Relaxed structures from a DFT study of gaseous SiH3Cl; name: chlorosilane

They can include metastable forms and fragments. An ion may have rearranged or come apart. Learned potentials proposed many of the starting structures.

The cation of SiH3Cl (1 Cl, 3 H and 1 Si atoms, charge +1, doublet), relaxed in ωB97X-D3(BJ):
5
pbc="F F F"
Si 0.175 -0.208 0.152
H 1.305 -0.811 -0.563
H 0.14 1.371 -0.086
H -0.177 -0.528 1.539
Cl -1.443 0.177 -1.042

The anion of SiH3Cl (1 Cl, 3 H and 1 Si atoms, charge -1, doublet), relaxed in ωB97X-D3(BJ):
5
pbc="F F F"
Si -0.057 -0.262 0.161
H -1.228 0.612 -0.173
H 1.022 0.643 0.674
H -0.555 -0.861 1.505
Cl 0.817 -0.132 -2.167
